Relaxed structures from a DFT study of Re on Zr's site in free-standing monolayer ZrNCl (β)

They can include metastable forms and reference structures, such as a clean host or a free molecule. Learned potentials proposed many of the starting structures, and made any amorphous part.

A slab (Cl54N54ReZr53, charge -2, net moment 5 μB), relaxed in r2SCAN+rVV10:
162
Lattice="16.2167 9.3627 0 -16.2167 9.3627 0 0 0 22" pbc="T T F"
Cl -3.624 2.093 7.82
Cl -0.005 2.094 7.815
Cl -1.803 5.221 7.848
Cl -14.418 8.324 7.827
Cl 10.795 8.314 7.848
Cl 14.401 8.32 7.815
Cl -8.995 5.194 7.851
Cl -5.401 5.211 7.852
Cl 1.801 5.195 7.863
Cl 5.396 5.192 7.87
Cl 9 5.196 7.864
Cl -10.802 8.319 7.856
Cl -7.203 8.331 7.862
Cl -3.602 8.339 7.861
Cl 0.001 8.333 7.863
Cl 3.597 8.318 7.869
Cl 7.194 8.312 7.862
Cl -12.611 11.439 7.854
Cl -9.015 11.441 7.868
Cl 1.801 11.45 7.868
Cl 5.401 11.435 7.862
Cl 9.004 11.436 7.852
Cl -5.405 11.452 7.869
Cl -1.799 11.457 7.87
Cl -3.598 14.569 7.863
Cl 0.005 14.565 7.853
Cl 3.612 14.559 7.856
Zr -1.855 1.072 9.603
Zr -14.396 10.4 9.643
Zr 0.013 16.63 9.642
Zr -7.204 4.16 9.68
Zr -3.606 4.176 9.675
Zr -0.002 4.163 9.673
Zr 3.592 4.151 9.701
Zr -12.595 7.273 9.674
Zr -8.997 7.276 9.685
Zr -5.399 7.296 9.688
Zr -1.801 7.295 9.686
Zr 1.799 7.283 9.692
Zr 5.398 7.275 9.697
Zr 8.999 7.275 9.686
Zr 12.611 7.284 9.673
Zr -10.815 10.394 9.7
Zr -7.214 10.407 9.697
Zr -3.601 10.413 9.696
Zr 0.004 10.417 9.697
Zr 3.597 10.407 9.696
Zr 7.199 10.391 9.688
Zr 10.797 10.398 9.675
Zr -9.019 13.514 9.697
Zr -5.407 13.527 9.692
Zr -1.799 13.539 9.7
Zr 1.808 13.532 9.7
Zr 5.418 13.517 9.685
N -0.037 0.021 10.023
N -5.404 3.12 10.113
N -1.808 3.133 10.094
N 1.79 3.089 10.12
N 5.39 3.113 10.135
N -10.792 6.231 10.118
N -7.189 6.241 10.123
N -3.602 6.249 10.122
N -0.004 6.246 10.122
N 3.598 6.233 10.135
N 7.2 6.23 10.132
N 10.806 6.244 10.122
N -12.622 9.351 10.116
N -9.014 9.354 10.132
N -5.409 9.379 10.133
N -1.795 9.377 10.132
N 1.799 9.361 10.134
N 5.39 9.358 10.133
N 9.004 9.358 10.122
N 12.6 9.363 10.094
N -7.207 12.488 10.134
N -3.599 12.493 10.135
N -0.001 12.501 10.134
N 3.609 12.493 10.132
N 7.218 12.469 10.122
N -1.78 15.63 10.119
N 1.809 15.618 10.115
N -1.811 1.046 11.793
N -7.197 4.155 11.845
N -3.6 4.167 11.839
N 0.002 4.166 11.831
N -12.58 7.264 11.831
N -8.995 7.277 11.848
N -14.488 10.308 11.829
N 10.808 10.398 11.839
N 5.418 13.515 11.847
N -3.605 16.642 11.831
N 0.046 16.753 11.827
N 3.572 4.138 11.859
N 7.191 4.156 11.86
N -5.4 7.285 11.853
N -1.798 7.292 11.851
N 1.798 7.287 11.857
N 5.39 7.273 11.861
N 9.004 7.274 11.851
N -10.829 10.384 11.86
N -7.208 10.404 11.861
N -3.603 10.422 11.861
N -0.003 10.42 11.86
N 3.602 10.404 11.861
N 7.208 10.397 11.853
N -5.411 13.526 11.857
N 1.81 13.549 11.86
N -1.797 13.563 11.858
Re -0.102 0.057 12.008
Zr -5.395 3.115 12.28
Zr -1.79 3.117 12.28
Zr 1.76 3.061 12.285
Zr -10.794 6.232 12.292
Zr -7.198 6.238 12.29
Zr -3.597 6.245 12.29
Zr -0.001 6.241 12.29
Zr 3.587 6.224 12.3
Zr 7.197 6.236 12.297
Zr 10.812 6.244 12.29
Zr -12.653 9.33 12.305
Zr -9.017 9.357 12.299
Zr -5.403 9.369 12.298
Zr -1.802 9.375 12.297
Zr 1.797 9.371 12.3
Zr 5.401 9.358 12.298
Zr 9.01 9.356 12.29
Zr 12.623 9.356 12.279
Zr -10.834 12.466 12.298
Zr -7.217 12.484 12.3
Zr -3.596 12.507 12.3
Zr 0.005 12.513 12.297
Zr 3.605 12.493 12.298
Zr 7.215 12.477 12.29
Zr -1.77 15.67 12.284
Zr 1.811 15.655 12.305
Cl -3.593 2.075 14.093
Cl -0.027 2.082 14.096
Cl -8.992 5.191 14.116
Cl -5.396 5.196 14.113
Cl -1.802 5.202 14.108
Cl 1.783 5.189 14.112
Cl 5.387 5.187 14.122
Cl 9.002 5.202 14.121
Cl -10.775 8.305 14.112
Cl -7.198 8.319 14.12
Cl -3.6 8.328 14.121
Cl -0.004 8.33 14.121
Cl 3.596 8.32 14.123
Cl 7.205 8.317 14.121
Cl 10.812 8.323 14.108
Cl 14.407 8.348 14.091
Cl -12.653 11.416 14.102
Cl -9.022 11.438 14.124
Cl 5.414 11.438 14.12
Cl 9.019 11.438 14.113
Cl -5.407 11.452 14.123
Cl -1.799 11.467 14.122
Cl 1.8 11.457 14.124
Cl 3.637 14.542 14.112
Cl -3.601 14.588 14.112
Cl 0.004 14.613 14.102
Cl -14.238 8.22 14.185

A slab (Cl54N54ReZr53, charge -2, net moment 3 μB), relaxed in HSE06:
162
Lattice="16.2183 9.3637 0 -16.2183 9.3637 0 0 0 22" pbc="T T F"
Cl -3.596 2.076 7.907
Cl 0.008 2.074 7.899
Cl 3.599 2.088 7.865
Cl -8.981 5.185 7.859
Cl -5.393 5.194 7.874
Cl -1.805 5.225 7.864
Cl 1.801 5.243 7.853
Cl 5.393 5.209 7.859
Cl 8.978 5.189 7.854
Cl -14.402 8.315 7.88
Cl -10.79 8.308 7.857
Cl -7.198 8.311 7.86
Cl -3.608 8.329 7.862
Cl 3.606 8.344 7.857
Cl 7.202 8.324 7.862
Cl 10.791 8.314 7.864
Cl -0.005 8.358 7.854
Cl -9.018 11.439 7.857
Cl -5.423 11.433 7.857
Cl 5.422 11.442 7.86
Cl 9.024 11.437 7.874
Cl -1.815 11.452 7.859
Cl 1.803 11.454 7.857
Cl -3.64 14.546 7.853
Cl -0.009 14.567 7.865
Cl 3.628 14.554 7.857
Cl -1.792 17.683 7.899
Zr -7.185 4.148 9.694
Zr -3.583 4.157 9.71
Zr 0.001 4.187 9.688
Zr 3.586 4.177 9.689
Zr 7.186 4.156 9.682
Zr -12.61 7.281 9.69
Zr -8.998 7.27 9.678
Zr -5.398 7.275 9.687
Zr -1.804 7.301 9.682
Zr 1.796 7.308 9.677
Zr 5.397 7.288 9.681
Zr 8.994 7.276 9.682
Zr 12.593 7.27 9.687
Zr -14.388 10.419 9.69
Zr -10.806 10.401 9.685
Zr -7.214 10.395 9.68
Zr -3.613 10.409 9.681
Zr -0.006 10.426 9.682
Zr 3.609 10.414 9.68
Zr 7.219 10.401 9.687
Zr 10.827 10.388 9.71
Zr -5.43 13.518 9.677
Zr -1.824 13.533 9.689
Zr 1.808 13.521 9.685
Zr 5.424 13.521 9.678
Zr 0.002 16.615 9.69
Zr -1.821 1.051 9.79
N -5.391 3.113 10.142
N 5.388 3.125 10.121
N -1.779 3.16 10.134
N 1.795 3.165 10.111
N -10.781 6.225 10.109
N -7.192 6.23 10.125
N -3.597 6.248 10.13
N 7.187 6.236 10.119
N 10.767 6.221 10.113
N -0.004 6.293 10.113
N 3.596 6.265 10.119
N -9.001 9.349 10.117
N 12.593 9.325 10.134
N -16.199 9.353 10.126
N -12.573 9.358 10.099
N -5.41 9.358 10.121
N -1.807 9.386 10.119
N 1.8 9.39 10.116
N 5.409 9.37 10.121
N 9.009 9.355 10.13
N -7.232 12.474 10.116
N -3.628 12.481 10.119
N -0.013 12.499 10.121
N 3.621 12.485 10.117
N 7.227 12.477 10.125
N -1.843 15.59 10.111
N 1.828 15.573 10.099
N -1.935 1.117 11.847
N 1.905 1.178 11.832
N -7.197 4.155 11.844
N 0.001 4.231 11.826
N 3.611 4.194 11.841
N 7.193 4.157 11.832
N -12.539 7.239 11.831
N 12.554 7.248 11.825
N -8.988 7.279 11.832
N -5.403 7.284 11.839
N -1.81 7.311 11.832
N 1.804 7.314 11.828
N 5.402 7.293 11.833
N 8.982 7.276 11.832
N -10.799 10.402 11.828
N -7.211 10.398 11.831
N -3.615 10.403 11.833
N -0.004 10.419 11.832
N 3.608 10.409 11.831
N 7.209 10.402 11.838
N -5.432 13.508 11.828
N -1.826 13.503 11.841
N 1.811 13.515 11.828
N 5.421 13.508 11.832
N -0.068 16.489 11.832
N -3.604 4.176 11.858
N 10.8 10.397 11.858
Re -15.662 9.043 12.022
Zr -5.383 3.108 12.294
Zr -1.784 3.097 12.322
Zr 5.385 3.112 12.276
Zr 1.779 3.173 12.305
Zr -10.782 6.225 12.275
Zr -7.196 6.235 12.28
Zr -3.595 6.243 12.288
Zr 7.192 6.238 12.276
Zr 10.788 6.233 12.275
Zr -0.004 6.268 12.275
Zr 3.597 6.259 12.277
Zr -12.644 9.328 12.256
Zr -9.018 9.36 12.272
Zr -5.411 9.361 12.277
Zr -1.806 9.38 12.276
Zr 1.799 9.384 12.272
Zr 5.406 9.37 12.277
Zr 9.014 9.356 12.288
Zr 12.644 9.36 12.322
Zr -7.227 12.478 12.272
Zr -3.622 12.483 12.277
Zr -0.002 12.508 12.276
Zr 3.603 12.493 12.272
Zr 7.22 12.478 12.28
Zr -1.858 15.6 12.305
Zr 1.818 15.65 12.256
Cl -3.651 2.108 14.147
Cl 0.012 2.307 14.136
Cl -8.996 5.194 14.103
Cl -5.415 5.218 14.106
Cl 5.41 5.218 14.096
Cl 8.983 5.187 14.092
Cl -1.814 5.277 14.105
Cl 1.823 5.286 14.104
Cl -10.803 8.317 14.091
Cl -7.206 8.323 14.096
Cl -3.612 8.34 14.097
Cl 3.607 8.345 14.093
Cl 7.19 8.322 14.097
Cl 10.742 8.297 14.105
Cl -14.467 8.353 14.111
Cl -0.001 8.354 14.092
Cl -9.006 11.441 14.093
Cl -5.423 11.431 14.093
Cl -1.814 11.434 14.096
Cl 1.807 11.443 14.092
Cl 5.407 11.443 14.096
Cl 8.992 11.444 14.106
Cl -12.574 11.462 14.109
Cl -3.666 14.506 14.104
Cl 0.005 14.522 14.109
Cl 3.614 14.561 14.091
Cl -1.991 17.564 14.136

A slab (Cl54N54ReZr53, charge -2, net moment 1 μB), relaxed in HSE06:
162
Lattice="16.2183 9.3637 0 -16.2183 9.3637 0 0 0 22" pbc="T T F"
Cl 0 2.094 7.843
Cl -14.404 8.316 7.848
Cl 14.405 8.316 7.845
Cl -3.615 2.086 7.874
Cl -8.998 5.195 7.897
Cl -5.399 5.203 7.9
Cl -1.802 5.216 7.892
Cl 1.805 5.209 7.894
Cl 5.397 5.198 7.905
Cl 8.996 5.193 7.9
Cl -10.805 8.32 7.897
Cl -7.203 8.324 7.904
Cl -3.604 8.333 7.903
Cl 0.001 8.341 7.901
Cl 3.602 8.328 7.905
Cl 7.199 8.319 7.902
Cl 10.8 8.316 7.893
Cl -12.61 11.444 7.882
Cl -9.016 11.439 7.904
Cl -5.409 11.444 7.906
Cl 5.407 11.442 7.905
Cl 9.013 11.438 7.9
Cl -1.802 11.456 7.906
Cl 1.803 11.454 7.906
Cl -3.606 14.56 7.896
Cl 0.002 14.565 7.886
Cl 3.608 14.562 7.898
Zr -1.838 1.06 9.644
Zr -7.201 4.157 9.726
Zr -3.597 4.16 9.727
Zr 0.003 4.175 9.708
Zr 3.594 4.158 9.732
Zr 7.199 4.155 9.729
Zr -12.604 7.276 9.714
Zr -9.001 7.276 9.725
Zr -5.399 7.284 9.729
Zr -1.802 7.295 9.725
Zr 1.801 7.292 9.727
Zr 5.399 7.282 9.731
Zr 8.999 7.277 9.724
Zr -14.391 10.414 9.654
Zr -10.819 10.396 9.734
Zr -7.214 10.401 9.732
Zr -3.605 10.411 9.732
Zr 0.001 10.417 9.731
Zr 3.603 10.411 9.733
Zr 7.211 10.398 9.73
Zr 10.817 10.398 9.728
Zr -5.414 13.522 9.727
Zr -1.804 13.536 9.735
Zr 1.805 13.536 9.737
Zr 5.416 13.521 9.726
Zr -3.614 16.637 9.71
Zr 0.003 16.626 9.659
N -0.008 0.009 10.013
N -1.781 3.12 10.125
N 1.787 3.102 10.138
N 10.793 6.235 10.15
N -0.002 6.264 10.149
N 12.622 9.345 10.127
N -12.625 9.354 10.141
N -1.79 15.629 10.143
N 1.799 15.623 10.145
N -5.403 3.12 10.151
N 5.396 3.117 10.157
N -10.796 6.234 10.15
N -7.195 6.239 10.158
N -3.598 6.242 10.157
N 3.599 6.24 10.16
N 7.195 6.235 10.161
N -9.014 9.358 10.161
N -5.407 9.367 10.165
N -1.8 9.378 10.162
N 1.801 9.374 10.162
N 5.403 9.365 10.165
N 9.014 9.358 10.157
N -7.216 12.48 10.162
N -3.604 12.491 10.162
N -0.001 12.498 10.16
N 3.606 12.492 10.163
N 7.216 12.476 10.159
N -1.703 0.985 11.822
N 1.701 0.988 11.839
N -0.003 16.762 11.846
N -7.191 4.152 11.873
N -3.587 4.165 11.867
N -0.004 4.172 11.853
N 3.588 4.156 11.872
N 7.193 4.155 11.876
N -12.586 7.268 11.858
N -8.996 7.278 11.873
N -5.401 7.282 11.877
N -1.798 7.295 11.873
N 1.8 7.298 11.874
N 5.397 7.278 11.879
N 9.001 7.274 11.872
N 12.597 7.28 11.855
N -10.833 10.386 11.874
N -7.212 10.398 11.88
N -3.605 10.415 11.88
N -0.001 10.42 11.878
N 3.607 10.412 11.881
N 7.211 10.4 11.878
N 10.82 10.385 11.868
N -5.42 13.518 11.874
N -1.804 13.546 11.875
N 5.418 13.514 11.873
N 1.805 13.553 11.876
Re -0.005 0.007 12.001
Zr -5.38 3.106 12.295
Zr -1.778 3.092 12.283
Zr 1.766 3.098 12.29
Zr -10.799 6.235 12.304
Zr -7.198 6.234 12.309
Zr -3.592 6.24 12.307
Zr 0 6.248 12.301
Zr 3.589 6.236 12.309
Zr 7.198 6.236 12.311
Zr 10.805 6.238 12.302
Zr -12.657 9.338 12.297
Zr -9.022 9.356 12.311
Zr -5.405 9.364 12.314
Zr -1.801 9.376 12.312
Zr 1.8 9.377 12.312
Zr 5.405 9.363 12.314
Zr 9.018 9.355 12.307
Zr 12.652 9.356 12.285
Zr -10.836 12.469 12.303
Zr -7.221 12.48 12.312
Zr -3.605 12.502 12.311
Zr 0.001 12.514 12.306
Zr 3.604 12.501 12.312
Zr 7.221 12.48 12.309
Zr -1.804 15.653 12.294
Zr 1.805 15.658 12.299
Cl -3.558 2.055 14.098
Cl -0.003 2.109 14.097
Cl 3.555 2.055 14.098
Cl -8.994 5.193 14.133
Cl -5.388 5.19 14.128
Cl -1.795 5.2 14.115
Cl 1.791 5.202 14.121
Cl 5.388 5.19 14.131
Cl 8.998 5.196 14.132
Cl -10.799 8.313 14.121
Cl -7.202 8.317 14.134
Cl -3.599 8.329 14.135
Cl -0.001 8.334 14.132
Cl 3.599 8.327 14.136
Cl 7.204 8.316 14.135
Cl 10.812 8.317 14.116
Cl 14.369 8.3 14.113
Cl -9.029 11.436 14.134
Cl -5.413 11.446 14.135
Cl 5.414 11.443 14.134
Cl 9.03 11.435 14.128
Cl -1.8 11.465 14.134
Cl 1.8 11.465 14.135
Cl -3.614 14.571 14.123
Cl -0.001 14.622 14.098
Cl 3.621 14.56 14.123
Cl -14.314 8.266 14.157

A slab (Cl54N54ReZr53, charge +2, net moment 1 μB), relaxed in HSE06:
162
Lattice="16.2183 9.3637 0 -16.2183 9.3637 0 0 0 22" pbc="T T F"
Cl 0.008 2.086 7.846
Cl -14.409 8.329 7.845
Cl 14.417 8.324 7.837
Cl -3.606 2.102 7.864
Cl 3.563 2.058 7.925
Cl -9.012 5.209 7.916
Cl -5.404 5.209 7.914
Cl -1.79 5.197 7.916
Cl 9.004 5.199 7.937
Cl -7.238 8.341 7.931
Cl -3.615 8.334 7.917
Cl 0.006 8.318 7.917
Cl 3.604 8.288 7.932
Cl 7.209 8.298 7.929
Cl 10.832 8.326 7.913
Cl 1.809 11.442 7.914
Cl 5.409 11.43 7.917
Cl 9.02 11.435 7.911
Cl -5.427 11.458 7.929
Cl -1.805 11.457 7.911
Cl -3.591 14.582 7.913
Cl 0.017 14.553 7.864
Cl 3.605 14.578 7.915
Cl 1.805 5.13 7.958
Cl 5.381 5.161 7.961
Cl -10.873 8.363 7.957
Cl -9.058 11.445 7.96
Zr 1.801 1.04 9.587
Zr -1.848 1.087 9.567
Zr 0.017 16.584 9.566
Zr -7.205 4.162 9.696
Zr -3.609 4.185 9.698
Zr -0.007 4.172 9.703
Zr 7.192 4.152 9.737
Zr -9.007 7.283 9.714
Zr -5.412 7.294 9.705
Zr -1.806 7.301 9.696
Zr 1.803 7.286 9.716
Zr 5.403 7.266 9.725
Zr 9.009 7.275 9.709
Zr 12.622 7.287 9.671
Zr -7.225 10.41 9.725
Zr -3.615 10.412 9.702
Zr 0.002 10.407 9.697
Zr 3.61 10.393 9.706
Zr 7.209 10.391 9.702
Zr 10.801 10.409 9.689
Zr -5.414 13.528 9.709
Zr -1.804 13.514 9.689
Zr 1.819 13.51 9.697
Zr 5.419 13.513 9.695
Zr 3.609 16.635 9.702
Zr 3.583 4.142 9.766
Zr -10.84 10.396 9.766
N 16.186 9.345 10.03
N -5.392 3.119 10.145
N -1.8 3.111 10.142
N -1.806 9.38 10.149
N 12.651 9.396 10.127
N 0.005 12.498 10.146
N 7.22 12.474 10.148
N -1.755 15.622 10.127
N 1.793 15.613 10.141
N 1.773 3.007 10.233
N 5.368 3.099 10.212
N -7.208 6.242 10.157
N -0.003 6.242 10.153
N 3.595 6.214 10.188
N 7.209 6.229 10.179
N -3.604 6.251 10.153
N 10.84 6.259 10.155
N 5.409 9.348 10.164
N -12.728 9.396 10.232
N -9.039 9.37 10.187
N -5.419 9.374 10.164
N 1.802 9.364 10.158
N 9.021 9.356 10.153
N -7.219 12.493 10.179
N -3.605 12.498 10.154
N 3.611 12.481 10.152
N 5.404 15.603 10.152
N -1.653 0.996 11.771
N -7.191 4.153 11.846
N -3.581 4.161 11.849
N -0.006 4.191 11.842
N -1.805 7.306 11.845
N 12.656 7.307 11.829
N 0 10.424 11.847
N 10.841 10.389 11.837
N 1.813 13.546 11.848
N 5.425 13.511 11.843
N -1.801 13.559 11.837
N 3.627 16.626 11.84
N 0.036 16.8 11.771
N 3.543 4.142 11.908
N 7.177 4.144 11.885
N -9.003 7.272 11.861
N -5.405 7.288 11.856
N 1.796 7.295 11.862
N 5.401 7.27 11.875
N 9.021 7.274 11.86
N -10.86 10.361 11.907
N -7.222 10.406 11.874
N -3.61 10.421 11.853
N 3.61 10.403 11.856
N 7.22 10.391 11.853
N -5.409 13.539 11.86
N 1.519 0.877 11.992
Re 16.19 9.348 11.968
Zr -5.394 3.12 12.293
Zr -1.778 3.149 12.312
Zr -7.196 6.235 12.309
Zr 3.592 6.25 12.334
Zr 7.205 6.235 12.327
Zr 10.819 6.246 12.303
Zr -3.603 6.257 12.305
Zr -0.013 6.286 12.309
Zr -9.01 9.349 12.334
Zr -5.408 9.371 12.314
Zr -1.807 9.386 12.302
Zr 1.802 9.379 12.31
Zr 5.411 9.359 12.315
Zr 9.021 9.357 12.303
Zr 12.635 9.363 12.269
Zr -7.216 12.486 12.327
Zr -3.605 12.498 12.303
Zr 0.005 12.497 12.294
Zr 3.617 12.479 12.305
Zr 7.225 12.47 12.301
Zr -1.793 15.625 12.269
Zr 1.838 15.614 12.311
Zr 5.437 15.573 12.307
Zr 5.379 3.105 12.351
Zr 1.726 3.162 12.384
Zr -12.616 9.277 12.383
Cl 14.664 8.467 13.933
Cl -3.532 2.038 14.039
Cl 0 14.651 14.039
Cl 3.472 2.004 14.085
Cl -5.388 5.187 14.086
Cl -1.813 5.23 14.079
Cl 1.771 5.227 14.111
Cl 5.377 5.181 14.117
Cl 9.018 5.207 14.101
Cl -10.807 8.284 14.109
Cl -7.206 8.315 14.102
Cl -3.602 8.338 14.09
Cl -0.01 8.347 14.093
Cl 3.598 8.33 14.103
Cl 7.225 8.318 14.098
Cl 10.882 8.329 14.075
Cl -9.044 11.43 14.117
Cl 5.42 11.44 14.09
Cl 9.047 11.43 14.082
Cl -5.403 11.462 14.098
Cl -1.796 11.485 14.083
Cl 1.798 11.469 14.087
Cl 3.622 14.543 14.077
Cl 7.223 14.546 14.092
Cl -3.565 14.624 14.076
Cl -0.054 2.287 14.163
Cl 1.958 17.536 14.163

A slab (Cl54N54ReZr53, charge +1, net moment 2 μB), relaxed in HSE06:
162
Lattice="16.2183 9.3637 0 -16.2183 9.3637 0 0 0 22" pbc="T T F"
Cl -3.607 2.083 7.907
Cl 0 2.072 7.884
Cl 3.608 2.083 7.907
Cl -9.013 5.204 7.934
Cl -5.404 5.2 7.935
Cl -1.799 5.188 7.931
Cl 1.799 5.188 7.931
Cl 5.404 5.2 7.935
Cl 9.014 5.204 7.934
Cl -14.424 8.329 7.884
Cl -10.826 8.328 7.931
Cl -7.211 8.324 7.936
Cl -3.603 8.321 7.936
Cl 0 8.319 7.934
Cl 3.603 8.321 7.936
Cl 7.211 8.324 7.936
Cl 10.826 8.328 7.93
Cl 14.425 8.328 7.884
Cl -9.014 11.444 7.935
Cl -5.404 11.447 7.936
Cl -1.801 11.448 7.934
Cl 1.801 11.448 7.934
Cl 5.405 11.447 7.936
Cl 9.014 11.444 7.935
Cl -3.593 14.576 7.93
Cl 0 14.562 7.907
Cl 3.593 14.576 7.93
Zr -1.808 1.044 9.649
Zr 1.808 1.044 9.649
Zr 0 16.639 9.648
Zr -7.208 4.162 9.726
Zr -3.605 4.162 9.723
Zr 0 4.162 9.708
Zr 3.605 4.162 9.724
Zr 7.208 4.162 9.726
Zr -12.614 7.283 9.707
Zr -9.009 7.283 9.725
Zr -5.405 7.283 9.728
Zr -1.802 7.284 9.725
Zr 1.802 7.284 9.725
Zr 5.406 7.283 9.728
Zr 9.009 7.283 9.725
Zr 12.614 7.283 9.707
Zr -10.812 10.405 9.723
Zr -7.209 10.404 9.728
Zr -3.604 10.405 9.728
Zr 0 10.404 9.726
Zr 3.604 10.405 9.728
Zr 7.209 10.404 9.728
Zr 10.812 10.405 9.723
Zr -5.407 13.525 9.724
Zr -1.801 13.525 9.723
Zr 1.802 13.525 9.723
Zr 5.407 13.525 9.725
N 0 0 10.134
N -5.4 3.118 10.173
N -1.8 3.091 10.165
N 1.8 3.091 10.166
N 5.4 3.118 10.173
N -10.823 6.249 10.17
N -7.209 6.242 10.176
N -3.601 6.237 10.175
N 0 6.23 10.17
N 3.601 6.237 10.175
N 7.209 6.242 10.176
N 10.823 6.249 10.17
N -12.641 9.378 10.165
N -9.017 9.364 10.175
N -5.406 9.364 10.178
N -1.801 9.364 10.176
N 1.801 9.364 10.176
N 5.406 9.364 10.178
N 9.017 9.364 10.175
N 12.641 9.378 10.165
N -7.209 12.486 10.176
N -3.6 12.491 10.175
N 0 12.492 10.173
N 3.6 12.491 10.175
N 7.209 12.486 10.176
N -1.777 15.623 10.165
N 1.777 15.623 10.165
N -1.673 0.966 11.835
N 1.674 0.966 11.835
N 0 16.795 11.835
N -3.581 4.148 11.871
N 3.581 4.148 11.872
N -7.199 4.156 11.875
N 0 4.151 11.858
N 7.199 4.156 11.876
N -12.624 7.288 11.858
N -9.012 7.279 11.874
N -5.401 7.279 11.878
N -1.798 7.283 11.874
N 1.798 7.283 11.874
N 5.401 7.279 11.878
N 9.013 7.279 11.874
N 12.624 7.288 11.858
N -10.836 10.392 11.871
N -7.214 10.402 11.878
N -3.603 10.41 11.878
N 0 10.415 11.875
N 3.603 10.41 11.878
N 7.214 10.402 11.878
N 10.836 10.392 11.871
N -5.408 13.529 11.874
N 5.408 13.529 11.874
N -1.801 13.552 11.871
N 1.801 13.552 11.871
Re 0 0 12.17
Zr -5.396 3.115 12.32
Zr -1.775 3.109 12.308
Zr 1.775 3.109 12.309
Zr 5.396 3.115 12.32
Zr -10.807 6.24 12.322
Zr -7.204 6.24 12.326
Zr -3.598 6.238 12.324
Zr 0 6.248 12.322
Zr 3.598 6.238 12.324
Zr 7.204 6.24 12.326
Zr 10.808 6.24 12.321
Zr -12.638 9.346 12.308
Zr 12.638 9.346 12.308
Zr -9.017 9.361 12.324
Zr -5.406 9.364 12.327
Zr -1.801 9.369 12.326
Zr 1.802 9.369 12.326
Zr 5.406 9.364 12.327
Zr 9.017 9.361 12.324
Zr -7.213 12.483 12.326
Zr -3.603 12.493 12.324
Zr 0 12.497 12.32
Zr 3.603 12.493 12.324
Zr 7.213 12.483 12.326
Zr -1.805 15.636 12.308
Zr 1.805 15.636 12.308
Cl -3.545 2.047 14.078
Cl 0 2.025 14.066
Cl 3.545 2.047 14.079
Cl -9.009 5.201 14.116
Cl -5.389 5.187 14.114
Cl -1.785 5.18 14.107
Cl 1.785 5.18 14.107
Cl 5.389 5.187 14.114
Cl 9.009 5.201 14.116
Cl -10.84 8.32 14.106
Cl -7.213 8.32 14.116
Cl -3.598 8.322 14.116
Cl 0 8.325 14.116
Cl 3.599 8.322 14.116
Cl 7.213 8.32 14.116
Cl 10.841 8.32 14.106
Cl -14.465 8.351 14.065
Cl 14.465 8.351 14.065
Cl -9.032 11.437 14.114
Cl 9.032 11.437 14.114
Cl -5.407 11.451 14.116
Cl -1.798 11.467 14.114
Cl 1.798 11.467 14.114
Cl 5.407 11.451 14.116
Cl -3.593 14.592 14.106
Cl 0 14.634 14.078
Cl 3.593 14.592 14.106
